Relaxed structures from a DFT study of a free-standing 0.67 nm thick (110) film of Mo (Im-3m); 3 atomic layers, with 7.1 N atoms/nm² adsorbed in an ordered layer on the top face

They can include metastable forms, forms that only their symmetry keeps from distorting, and reference structures, such as a clean host or a free molecule. Many lattices were held, and may come from another functional.

A film (6 Mo and 1 N atoms), relaxed in PBEsol:
7
Lattice="1.821 2.5753 0 -3.642 2.5753 0 0 0 19.5" pbc="T T F"
Mo -1.011 2.613 7.639
Mo 1.735 2.603 7.68
Mo 0.833 1.309 9.74
Mo -0.083 3.888 9.8
Mo -0.962 2.578 11.884
Mo 1.734 2.603 12.074
N 0.374 1.633 13.081

A film (6 Mo and 1 N atoms), relaxed in r2SCAN:
7
Lattice="1.821 2.5753 0 -3.642 2.5753 0 0 0 19.5" pbc="T T F"
Mo -1.013 2.614 7.591
Mo 1.74 2.599 7.64
Mo 0.831 1.31 9.729
Mo -0.084 3.889 9.799
Mo -0.966 2.581 11.9
Mo 1.728 2.607 12.113
N 0.384 1.626 13.127
